Relaxed structures: Fm-3m LaSe(100) on R-3m BaSiF6(10-10)

5 cells of LaSe(100) on 2 of BaSiF6(10-10), with [031] along [1-213]; the film is strained by +4.9% and +2.0% in the plane and −1.1% along its normal. The learned potential PET-MAD placed the film on the substrate, for up to three pairs of terminations. DFT then relaxed up to 6 Å on each side of the interface, with the rest of the substrate held and the rest of the film rigid, and the same atoms of each slab alone.

The strained slab of Fm-3m LaSe(100) alone (20 La and 20 Se atoms), relaxed in r2SCAN+rVV10:
40
Lattice="6.9385 7.1311 0 -6.9385 7.1311 0 0 0 22.4" pbc="T T F"
Se 3.286 4.916 6.539
Se -0.877 6.343 6.539
Se -5.04 7.769 6.539
Se 4.674 9.195 6.539
Se 0.511 10.621 6.539
La 0.51 3.49 6.818
La -3.653 4.917 6.818
La 6.061 6.343 6.818
La 1.898 7.769 6.818
La -2.265 9.195 6.818
Se 0.51 3.49 9.714
Se -3.653 4.916 9.714
La 3.285 4.916 9.66
La -0.878 6.342 9.66
Se 6.061 6.342 9.714
La -5.041 7.769 9.66
Se 1.898 7.769 9.714
Se -2.266 9.195 9.714
La 4.673 9.195 9.66
La 0.51 10.621 9.66
La 0.51 3.49 12.711
La -3.654 4.916 12.711
Se 3.285 4.914 12.678
Se -0.878 6.34 12.678
La 6.06 6.342 12.711
Se -5.041 7.766 12.678
La 1.897 7.768 12.711
La -2.266 9.195 12.711
Se 4.673 9.192 12.678
Se 0.51 10.619 12.678
La 3.285 4.916 15.543
La -0.878 6.342 15.543
La -5.041 7.768 15.543
La 4.673 9.194 15.543
La 0.51 10.62 15.543
Se 0.511 3.487 15.814
Se -3.652 4.913 15.814
Se 6.062 6.339 15.814
Se 1.899 7.766 15.814
Se -2.264 9.192 15.814
